Relaxed structures: P-3m1 MgO2H2(0001) on P42/mnm MgF2(110)

7 cells of MgO2H2(0001) on 3 of MgF2(110), with [11-20] along [001]; the film is strained by +5.0% and −4.9% in the plane and +0.5% along its normal. The learned potential PET-MAD placed the film on the substrate, for up to three pairs of terminations. DFT then relaxed up to 6 Å on each side of the interface, with the rest of the substrate held and the rest of the film rigid, and the same atoms of each slab alone.

The interface (72 F, 56 H, 64 Mg and 56 O atoms), relaxed in r2SCAN+rVV10:
248
Lattice="3.0267 0 0 0 19.4582 0 0 0 51.2" pbc="T T F"
F 3.024 0.006 6.584
F 3.024 6.492 6.584
F 3.024 12.978 6.584
Mg 1.512 0.001 7.735
Mg 1.512 6.487 7.735
Mg 1.512 12.973 7.735
F 1.515 2.018 7.783
F 1.515 4.469 7.771
F 1.515 8.504 7.783
F 1.515 10.955 7.771
F 1.515 14.99 7.783
F 1.515 17.441 7.771
Mg 0.002 3.244 7.99
Mg 0.002 9.73 7.99
Mg 0.002 16.216 7.99
F 3.025 6.482 9.141
F 3.025 12.968 9.141
F 3.025 19.454 9.141
F 0 3.248 9.897
F 0 9.734 9.897
F 0 16.22 9.897
Mg 0 0 11.114
F 1.514 1.288 11.147
Mg 0 6.486 11.114
F 1.514 7.774 11.147
Mg 0 12.973 11.114
F 1.514 14.26 11.147
Mg 1.513 3.245 11.194
F 1.514 5.201 11.152
Mg 1.513 9.731 11.194
F 1.514 11.687 11.152
Mg 1.513 16.217 11.194
F 1.514 18.173 11.152
F 0 3.243 12.444
F 0 9.729 12.444
F 0 16.215 12.444
F 0 0 13.128
F 0 6.486 13.128
F 0 12.972 13.128
Mg 1.513 0 14.408
F 1.513 1.963 14.408
Mg 0 3.243 14.408
F 1.513 4.523 14.408
Mg 1.513 6.486 14.408
F 1.513 8.45 14.408
Mg 0 9.729 14.408
F 1.513 11.009 14.408
Mg 1.513 12.972 14.408
F 1.513 14.935 14.408
Mg 0 16.215 14.408
F 1.513 17.495 14.408
F 0 0 15.688
F 0 6.486 15.688
F 0 12.972 15.688
F 0 3.243 16.371
F 0 9.729 16.371
F 0 16.215 16.371
Mg 0 0 17.651
F 1.513 1.28 17.651
Mg 1.513 3.243 17.651
F 1.513 5.206 17.651
Mg 0 6.486 17.651
F 1.513 7.766 17.651
Mg 1.513 9.729 17.651
F 1.513 11.693 17.651
Mg 0 12.972 17.651
F 1.513 14.252 17.651
Mg 1.513 16.215 17.651
F 1.513 18.179 17.651
F 0 3.243 18.931
F 0 9.729 18.931
F 0 16.215 18.931
F 0 0 19.614
F 0 6.486 19.614
F 0 12.972 19.614
Mg 1.514 0.001 20.888
F 1.514 1.957 20.889
Mg 0.001 3.241 20.905
F 1.514 4.528 20.895
Mg 1.512 6.484 20.889
F 1.51 8.444 20.909
Mg 3.023 9.73 20.914
F 1.51 11.015 20.896
Mg 1.513 12.971 20.892
F 1.516 14.924 20.893
Mg 0.003 16.214 20.902
F 1.516 17.5 20.894
F 0.002 0.008 22.191
F 3.024 6.48 22.193
F 3.025 12.957 22.209
F 0.01 16.202 22.848
F 0.002 3.232 22.855
F 3.013 9.754 22.876
Mg 0.005 0.002 24.138
Mg 3.018 6.462 24.139
Mg 1.516 3.23 24.216
Mg 1.493 9.715 24.24
Mg 3.02 12.985 24.159
Mg 1.529 16.227 24.207
F 1.519 18.23 24.231
F 1.518 1.234 24.269
F 1.507 5.233 24.255
F 1.503 7.703 24.256
F 1.504 11.739 24.347
F 1.512 14.219 24.266
F 0.004 3.242 25.37
F 3.006 9.657 25.397
F 0.02 16.284 25.351
H 2.695 1.952 26.778
H 1.243 4.245 26.809
H 0.023 7.743 26.834
H 0.927 17.861 26.812
H 0.744 12.216 26.943
H 2.368 15.573 26.875
H 1.972 9.913 26.961
O 0.017 7.24 27.65
O 2.608 1.634 27.677
O 1.305 4.404 27.749
O 0.393 12.66 27.719
O 0.854 18.233 27.692
O 2.156 15.497 27.805
O 1.72 9.974 27.882
Mg 1.059 0.671 28.652
Mg 1.482 6.252 28.67
Mg 2.775 3.462 28.793
Mg 0.626 14.563 28.77
Mg 2.336 17.331 28.81
Mg 0.181 9.03 28.906
Mg 1.905 11.772 28.892
O 2.525 19.201 29.73
O 1.221 2.501 29.813
O 2.951 5.338 29.755
O 2.096 13.608 29.817
O 1.652 8.037 29.86
O 0.356 10.849 29.947
O 0.785 16.398 29.873
H 2.858 5.41 30.708
H 2.466 19.288 30.685
H 1.198 2.494 30.774
H 1.659 7.983 30.82
H 2.077 13.671 30.776
H 0.736 16.44 30.831
H 0.314 10.884 30.907
H 2.702 1.582 31.429
H 1.347 4.338 31.428
H 0.139 7.111 31.433
H 1.802 9.874 31.43
H 0.537 12.686 31.43
H 2.235 15.491 31.427
H 0.942 18.253 31.428
O 2.642 1.595 32.388
O 1.345 4.375 32.388
O 0.048 7.154 32.388
O 1.777 9.934 32.388
O 0.48 12.714 32.388
O 2.209 15.494 32.388
O 0.912 18.273 32.388
Mg 1.084 0.649 33.429
Mg 2.813 3.429 33.429
Mg 1.516 6.208 33.429
Mg 0.219 8.988 33.429
Mg 1.949 11.768 33.429
Mg 0.651 14.548 33.429
Mg 2.381 17.327 33.429
O 1.254 2.483 34.468
O 2.984 5.263 34.468
O 1.687 8.042 34.468
O 0.39 10.822 34.468
O 2.119 13.602 34.468
O 0.822 16.382 34.468
O 2.552 19.161 34.468
H 1.216 2.513 35.431
H 2.945 5.293 35.431
H 1.648 8.072 35.431
H 0.351 10.852 35.431
H 2.08 13.632 35.431
H 0.783 16.412 35.431
H 2.513 19.191 35.431
H 2.687 1.562 36.02
H 1.39 4.342 36.02
H 0.093 7.122 36.02
H 1.823 9.902 36.02
H 0.525 12.681 36.02
H 2.255 15.461 36.02
H 0.958 18.241 36.02
O 2.642 1.595 36.983
O 1.345 4.375 36.983
O 0.048 7.154 36.983
O 1.777 9.934 36.983
O 0.48 12.714 36.983
O 2.209 15.494 36.983
O 0.912 18.273 36.983
Mg 1.084 0.649 38.024
Mg 2.813 3.429 38.024
Mg 1.516 6.208 38.024
Mg 0.219 8.988 38.024
Mg 1.949 11.768 38.024
Mg 0.651 14.548 38.024
Mg 2.381 17.327 38.024
O 1.254 2.483 39.063
O 2.984 5.263 39.063
O 1.687 8.042 39.063
O 0.39 10.822 39.063
O 2.119 13.602 39.063
O 0.822 16.382 39.063
O 2.552 19.161 39.063
H 1.216 2.513 40.026
H 2.945 5.293 40.026
H 1.648 8.072 40.026
H 0.351 10.852 40.026
H 2.08 13.632 40.026
H 0.783 16.412 40.026
H 2.513 19.191 40.026
H 2.711 1.547 40.663
H 1.414 4.327 40.663
H 0.117 7.107 40.663
H 1.846 9.886 40.663
H 0.549 12.666 40.663
H 2.279 15.446 40.663
H 0.981 18.226 40.663
O 2.654 1.59 41.62
O 1.357 4.37 41.62
O 0.06 7.15 41.62
O 1.789 9.929 41.62
O 0.492 12.709 41.62
O 2.221 15.489 41.62
O 0.924 18.268 41.62
Mg 1.099 0.642 42.667
Mg 2.828 3.422 42.667
Mg 1.531 6.201 42.667
Mg 0.234 8.981 42.667
Mg 1.964 11.761 42.667
Mg 0.666 14.541 42.667
Mg 2.396 17.32 42.667
O 1.28 2.469 43.694
O 3.01 5.248 43.694
O 1.712 8.028 43.694
O 0.415 10.808 43.694
O 2.145 13.587 43.694
O 0.848 16.367 43.694
O 2.577 19.147 43.694
H 1.209 2.513 44.645
H 2.938 5.293 44.645
H 1.641 8.073 44.645
H 0.344 10.852 44.645
H 2.073 13.632 44.645
H 0.776 16.412 44.645
H 2.506 19.192 44.645

The strained slab of P-3m1 MgO2H2(0001) alone (56 H, 28 Mg and 56 O atoms), relaxed in r2SCAN+rVV10:
140
Lattice="3.0267 0 0 0 19.4582 0 0 0 32" pbc="T T F"
H 2.699 1.55 7.078
H 1.402 4.33 7.077
H 0.103 7.113 7.077
H 1.834 9.89 7.078
H 0.538 12.668 7.079
H 2.267 15.449 7.077
H 0.97 18.228 7.078
O 2.614 1.608 8.028
O 1.317 4.389 8.027
O 0.02 7.169 8.027
O 1.749 9.948 8.029
O 0.452 12.727 8.029
O 2.182 15.507 8.028
O 0.885 18.287 8.028
Mg 1.065 0.655 9.062
Mg 2.794 3.436 9.061
Mg 1.497 6.215 9.061
Mg 0.2 8.995 9.062
Mg 1.929 11.774 9.063
Mg 0.633 14.555 9.062
Mg 2.362 17.334 9.062
O 1.239 2.488 10.104
O 2.968 5.268 10.104
O 1.671 8.048 10.106
O 0.374 10.827 10.106
O 2.103 13.607 10.105
O 0.806 16.387 10.106
O 2.536 19.166 10.105
H 1.192 2.525 11.064
H 2.921 5.305 11.063
H 1.624 8.084 11.065
H 0.327 10.864 11.065
H 2.057 13.644 11.064
H 0.759 16.424 11.065
H 2.489 19.203 11.065
H 2.683 1.558 11.703
H 1.386 4.338 11.703
H 0.089 7.118 11.703
H 1.818 9.897 11.703
H 0.521 12.677 11.703
H 2.251 15.457 11.703
H 0.954 18.237 11.703
O 2.64 1.592 12.662
O 1.343 4.372 12.662
O 0.046 7.152 12.662
O 1.776 9.931 12.662
O 0.479 12.711 12.662
O 2.208 15.491 12.662
O 0.911 18.27 12.662
Mg 1.082 0.646 13.703
Mg 2.812 3.426 13.703
Mg 1.515 6.206 13.703
Mg 0.217 8.985 13.703
Mg 1.947 11.765 13.703
Mg 0.65 14.545 13.703
Mg 2.379 17.325 13.703
O 1.253 2.48 14.742
O 2.983 5.26 14.742
O 1.685 8.04 14.742
O 0.388 10.819 14.742
O 2.118 13.599 14.742
O 0.821 16.379 14.742
O 2.55 19.159 14.742
H 1.214 2.51 15.705
H 2.944 5.29 15.705
H 1.647 8.069 15.705
H 0.349 10.849 15.705
H 2.079 13.629 15.705
H 0.782 16.409 15.705
H 2.511 19.188 15.705
H 2.686 1.559 16.294
H 1.389 4.339 16.294
H 0.092 7.119 16.294
H 1.821 9.899 16.294
H 0.524 12.678 16.294
H 2.253 15.458 16.294
H 0.956 18.238 16.294
O 2.64 1.592 17.257
O 1.343 4.372 17.257
O 0.046 7.152 17.257
O 1.776 9.931 17.257
O 0.479 12.711 17.257
O 2.208 15.491 17.257
O 0.911 18.27 17.257
Mg 1.082 0.646 18.298
Mg 2.812 3.426 18.298
Mg 1.515 6.206 18.298
Mg 0.217 8.985 18.298
Mg 1.947 11.765 18.298
Mg 0.65 14.545 18.298
Mg 2.379 17.325 18.298
O 1.253 2.48 19.337
O 2.983 5.26 19.337
O 1.685 8.04 19.337
O 0.388 10.819 19.337
O 2.118 13.599 19.337
O 0.821 16.379 19.337
O 2.55 19.159 19.337
H 1.214 2.51 20.3
H 2.944 5.29 20.3
H 1.647 8.069 20.3
H 0.349 10.849 20.3
H 2.079 13.629 20.3
H 0.782 16.409 20.3
H 2.511 19.188 20.3
H 2.709 1.544 20.937
H 1.412 4.324 20.937
H 0.115 7.104 20.937
H 1.845 9.883 20.937
H 0.547 12.663 20.937
H 2.277 15.443 20.937
H 0.98 18.223 20.937
O 2.652 1.587 21.893
O 1.355 4.367 21.893
O 0.058 7.147 21.893
O 1.788 9.926 21.893
O 0.49 12.706 21.893
O 2.22 15.486 21.893
O 0.923 18.266 21.893
Mg 1.097 0.639 22.941
Mg 2.827 3.419 22.941
Mg 1.53 6.199 22.941
Mg 0.233 8.978 22.941
Mg 1.962 11.758 22.941
Mg 0.665 14.538 22.941
Mg 2.394 17.317 22.941
O 1.278 2.466 23.968
O 3.008 5.245 23.968
O 1.711 8.025 23.968
O 0.414 10.805 23.968
O 2.143 13.585 23.968
O 0.846 16.364 23.968
O 2.576 19.144 23.968
H 1.207 2.51 24.919
H 2.937 5.29 24.919
H 1.639 8.07 24.919
H 0.342 10.85 24.919
H 2.072 13.629 24.919
H 0.775 16.409 24.919
H 2.504 19.189 24.919
